Relaxed structures from a DFT study of TiCl3 adsorbed on Si-terminated TiSi(210) (axes b < c < a)

They can include metastable forms and reference structures, such as a clean host or a free molecule. Learned potentials proposed many of the starting structures, and made any amorphous part.

A slab (Cl3Si32Ti33), relaxed in rev-vdW-DF2 with the first 36 atoms held:
68
Lattice="10.9641 0 0 -4.5495 8.8918 0 0 0 25" pbc="T T F"
Si -0.157 1.901 6
Si 4.657 3.206 6
Si -2.432 6.347 6
Si 2.382 7.652 6
Ti 2.087 3.151 6.142
Ti 6.984 4.295 6.142
Ti -0.188 7.597 6.142
Ti 4.709 8.741 6.142
Ti 1.447 0.019 6.636
Ti 6.344 1.162 6.636
Ti -0.828 4.465 6.636
Ti 4.069 5.608 6.636
Si 3.774 1.107 6.778
Si 8.588 2.413 6.778
Si 1.499 5.553 6.778
Si 6.313 6.859 6.778
Si 8.401 0.67 8.426
Si 2.251 1.975 8.426
Si 6.126 5.116 8.426
Si -0.024 6.421 8.426
Ti -0.319 1.92 8.568
Ti 4.578 3.064 8.568
Ti -2.594 6.366 8.568
Ti 2.303 7.51 8.568
Ti 7.73 3.234 9.062
Ti 1.663 4.377 9.062
Ti 5.455 7.68 9.062
Ti -0.612 8.823 9.062
Si 6.182 1.181 9.204
Si -0.907 4.322 9.204
Si 3.907 5.627 9.204
Si -3.182 8.768 9.204
Si -0.155 0.744 10.852
Si 3.72 3.885 10.852
Si -2.43 5.19 10.852
Si 1.445 8.331 10.852
Ti 8.235 0.673 11.03
Ti 2.173 1.823 11.023
Ti 5.952 5.156 11.029
Ti -0.099 6.272 11.029
Ti 5.329 1.999 11.467
Ti -0.732 3.151 11.496
Ti 3.05 6.466 11.501
Ti -3.023 7.587 11.496
Si 7.657 3.1 11.647
Si 1.531 4.362 11.623
Si -0.761 8.79 11.609
Si 5.35 7.581 11.688
Si 6.121 3.934 13.299
Ti -2.51 5.085 13.35
Ti 1.303 8.337 13.332
Ti -0.219 0.651 13.36
Si 1.274 2.728 13.455
Ti 3.55 3.908 13.492
Si -0.987 7.172 13.5
Si 3.894 8.417 13.549
Ti 2.876 0.804 13.736
Ti 0.644 5.283 13.759
Ti 5.585 6.319 13.947
Si 5.182 1.807 14.039
Ti 7.811 1.991 13.969
Si -0.919 3.206 14.167
Si 2.903 6.35 14.155
Si -3.214 7.654 14.154
Ti 5.705 3.685 15.743
Cl 3.426 3.567 16.19
Cl 5.789 5.942 16.379
Cl 7.53 2.409 16.459

A slab (Cl3Si32Ti33), relaxed in rev-vdW-DF2 with the first 36 atoms held:
68
Lattice="10.9641 0 0 -4.5495 8.8918 0 0 0 25" pbc="T T F"
Si -0.157 1.901 6
Si 4.657 3.206 6
Si -2.432 6.347 6
Si 2.382 7.652 6
Ti 2.087 3.151 6.142
Ti 6.984 4.295 6.142
Ti -0.188 7.597 6.142
Ti 4.709 8.741 6.142
Ti 1.447 0.019 6.636
Ti 6.344 1.162 6.636
Ti -0.828 4.465 6.636
Ti 4.069 5.608 6.636
Si 3.774 1.107 6.778
Si 8.588 2.413 6.778
Si 1.499 5.553 6.778
Si 6.313 6.859 6.778
Si 8.401 0.67 8.426
Si 2.251 1.975 8.426
Si 6.126 5.116 8.426
Si -0.024 6.421 8.426
Ti -0.319 1.92 8.568
Ti 4.578 3.064 8.568
Ti -2.594 6.366 8.568
Ti 2.303 7.51 8.568
Ti 7.73 3.234 9.062
Ti 1.663 4.377 9.062
Ti 5.455 7.68 9.062
Ti -0.612 8.823 9.062
Si 6.182 1.181 9.204
Si -0.907 4.322 9.204
Si 3.907 5.627 9.204
Si -3.182 8.768 9.204
Si -0.155 0.744 10.852
Si 3.72 3.885 10.852
Si -2.43 5.19 10.852
Si 1.445 8.331 10.852
Ti 8.227 0.704 11.037
Ti 2.173 1.83 11.028
Ti 5.963 5.117 11.033
Ti -0.107 6.271 11.028
Ti 5.326 2.015 11.507
Ti -0.745 3.142 11.499
Ti 3.055 6.452 11.49
Ti -3.006 7.591 11.496
Si 1.517 4.351 11.615
Si -0.754 8.807 11.612
Si 7.629 3.132 11.695
Si 5.383 7.548 11.654
Ti -0.22 0.643 13.344
Ti 3.577 3.913 13.348
Si 3.868 8.381 13.337
Ti -2.482 5.1 13.36
Ti 1.293 8.386 13.374
Si 1.297 2.731 13.507
Si -0.969 7.186 13.498
Si 6.173 3.96 13.559
Ti 0.603 5.253 13.744
Ti 2.926 0.835 13.752
Ti 7.86 1.859 13.962
Ti 5.539 6.43 13.977
Si 2.885 6.29 14.088
Si 5.183 1.876 14.166
Si -0.936 3.204 14.155
Si -3.187 7.653 14.15
Ti 3.478 8.072 15.86
Cl 8.067 1.465 16.381
Cl 5.377 6.864 16.446
Cl 1.743 7.482 17.13

A slab (Cl3Si32Ti33, net moment 0.3 μB), relaxed in rev-vdW-DF2 with the first 36 atoms held:
68
Lattice="10.9641 0 0 -4.5495 8.8918 0 0 0 25" pbc="T T F"
Si -0.157 1.901 6
Si 4.657 3.206 6
Si -2.432 6.347 6
Si 2.382 7.652 6
Ti 2.087 3.151 6.142
Ti 6.984 4.295 6.142
Ti -0.188 7.597 6.142
Ti 4.709 8.741 6.142
Ti 1.447 0.019 6.636
Ti 6.344 1.162 6.636
Ti -0.828 4.465 6.636
Ti 4.069 5.608 6.636
Si 3.774 1.107 6.778
Si 8.588 2.413 6.778
Si 1.499 5.553 6.778
Si 6.313 6.859 6.778
Si 8.401 0.67 8.426
Si 2.251 1.975 8.426
Si 6.126 5.116 8.426
Si -0.024 6.421 8.426
Ti -0.319 1.92 8.568
Ti 4.578 3.064 8.568
Ti -2.594 6.366 8.568
Ti 2.303 7.51 8.568
Ti 7.73 3.234 9.062
Ti 1.663 4.377 9.062
Ti 5.455 7.68 9.062
Ti -0.612 8.823 9.062
Si 6.182 1.181 9.204
Si -0.907 4.322 9.204
Si 3.907 5.627 9.204
Si -3.182 8.768 9.204
Si -0.155 0.744 10.852
Si 3.72 3.885 10.852
Si -2.43 5.19 10.852
Si 1.445 8.331 10.852
Ti 8.246 0.675 11.044
Ti 2.174 1.828 11.032
Ti 5.959 5.138 11.018
Ti -0.121 6.293 11.043
Ti 5.334 2 11.504
Ti -0.743 3.145 11.492
Ti 3.06 6.463 11.486
Ti -2.997 7.591 11.527
Si 7.642 3.125 11.607
Si 1.498 4.387 11.642
Si 5.383 7.554 11.694
Si -0.756 8.825 11.707
Ti 3.595 3.906 13.254
Ti -0.178 0.626 13.363
Si 1.304 2.714 13.428
Si 6.215 3.914 13.426
Ti -2.445 5.068 13.355
Ti 1.352 8.382 13.363
Si 3.951 8.375 13.542
Si -0.926 7.174 13.579
Ti 7.887 1.905 13.758
Ti 2.966 0.913 14.018
Ti 0.714 5.224 13.961
Ti 5.561 6.276 14.011
Si 2.957 6.315 14.069
Si 5.322 1.873 14.168
Si -0.924 3.138 14.16
Si -3.188 7.606 14.204
Ti 3.353 4.024 15.712
Cl 2.789 1.759 16.384
Cl 1.19 4.777 16.393
Cl 5.21 5.316 16.409

A slab (Cl3Si32Ti33), relaxed in rev-vdW-DF2 with the first 36 atoms held:
68
Lattice="10.9641 0 0 -4.5495 8.8918 0 0 0 25" pbc="T T F"
Si -0.157 1.901 6
Si 4.657 3.206 6
Si -2.432 6.347 6
Si 2.382 7.652 6
Ti 2.087 3.151 6.142
Ti 6.984 4.295 6.142
Ti -0.188 7.597 6.142
Ti 4.709 8.741 6.142
Ti 1.447 0.019 6.636
Ti 6.344 1.162 6.636
Ti -0.828 4.465 6.636
Ti 4.069 5.608 6.636
Si 3.774 1.107 6.778
Si 8.588 2.413 6.778
Si 1.499 5.553 6.778
Si 6.313 6.859 6.778
Si 8.401 0.67 8.426
Si 2.251 1.975 8.426
Si 6.126 5.116 8.426
Si -0.024 6.421 8.426
Ti -0.319 1.92 8.568
Ti 4.578 3.064 8.568
Ti -2.594 6.366 8.568
Ti 2.303 7.51 8.568
Ti 7.73 3.234 9.062
Ti 1.663 4.377 9.062
Ti 5.455 7.68 9.062
Ti -0.612 8.823 9.062
Si 6.182 1.181 9.204
Si -0.907 4.322 9.204
Si 3.907 5.627 9.204
Si -3.182 8.768 9.204
Si -0.155 0.744 10.852
Si 3.72 3.885 10.852
Si -2.43 5.19 10.852
Si 1.445 8.331 10.852
Ti 8.232 0.708 11.026
Ti 2.163 1.826 11.035
Ti 5.965 5.113 11.021
Ti -0.106 6.272 11.025
Ti 5.319 2.011 11.493
Ti -0.752 3.148 11.489
Ti 3.057 6.446 11.515
Ti -2.998 7.576 11.478
Si 1.511 4.354 11.617
Si 5.388 7.549 11.635
Si -0.759 8.807 11.61
Si 7.625 3.125 11.683
Ti -2.485 5.096 13.339
Si 3.864 8.384 13.307
Ti 3.572 3.954 13.35
Ti 1.292 8.399 13.354
Ti -0.234 0.602 13.502
Si 1.291 2.747 13.492
Si 6.166 3.936 13.523
Si -0.946 7.175 13.486
Ti 2.912 0.816 13.758
Ti 0.645 5.268 13.767
Ti 7.821 1.856 13.94
Ti 5.558 6.376 13.907
Si 5.15 1.883 14.14
Si -0.96 3.234 14.12
Si -3.16 7.564 14.104
Si 2.914 6.352 14.194
Ti 4.449 8.433 15.716
Cl -0.037 0.762 16.119
Cl 7.656 1.351 16.377
Cl 5.451 6.415 16.402

A slab (Cl3Si32Ti33, net moment 0.5 μB), relaxed in rev-vdW-DF2 with the first 36 atoms held:
68
Lattice="10.9641 0 0 -4.5495 8.8918 0 0 0 25" pbc="T T F"
Si -0.157 1.901 6
Si 4.657 3.206 6
Si -2.432 6.347 6
Si 2.382 7.652 6
Ti 2.087 3.151 6.142
Ti 6.984 4.295 6.142
Ti -0.188 7.597 6.142
Ti 4.709 8.741 6.142
Ti 1.447 0.019 6.636
Ti 6.344 1.162 6.636
Ti -0.828 4.465 6.636
Ti 4.069 5.608 6.636
Si 3.774 1.107 6.778
Si 8.588 2.413 6.778
Si 1.499 5.553 6.778
Si 6.313 6.859 6.778
Si 8.401 0.67 8.426
Si 2.251 1.975 8.426
Si 6.126 5.116 8.426
Si -0.024 6.421 8.426
Ti -0.319 1.92 8.568
Ti 4.578 3.064 8.568
Ti -2.594 6.366 8.568
Ti 2.303 7.51 8.568
Ti 7.73 3.234 9.062
Ti 1.663 4.377 9.062
Ti 5.455 7.68 9.062
Ti -0.612 8.823 9.062
Si 6.182 1.181 9.204
Si -0.907 4.322 9.204
Si 3.907 5.627 9.204
Si -3.182 8.768 9.204
Si -0.155 0.744 10.852
Si 3.72 3.885 10.852
Si -2.43 5.19 10.852
Si 1.445 8.331 10.852
Ti 8.235 0.68 11.043
Ti 2.168 1.835 11.033
Ti 5.957 5.146 11.039
Ti -0.102 6.275 11.028
Ti 5.321 1.999 11.488
Ti -0.738 3.137 11.499
Ti 3.055 6.459 11.514
Ti -3.023 7.597 11.505
Si 7.634 3.111 11.649
Si 1.518 4.366 11.636
Si -0.758 8.803 11.615
Si 5.36 7.574 11.697
Ti -2.506 5.097 13.299
Ti -0.203 0.662 13.365
Ti 3.587 3.94 13.351
Si 6.162 3.924 13.438
Ti 1.321 8.395 13.351
Si 1.323 2.747 13.525
Si -0.956 7.194 13.489
Si 3.913 8.394 13.561
Ti 2.933 0.838 13.758
Ti 0.652 5.291 13.811
Ti 7.857 1.955 13.936
Ti 5.639 6.33 13.98
Si 5.186 1.868 14.137
Si -0.915 3.215 14.128
Si 2.94 6.317 14.183
Si -3.172 7.679 14.163
Ti 7.972 4.71 15.811
Cl 7.665 2.451 16.399
Cl 5.892 5.668 16.376
Cl -1.366 5.639 17.028
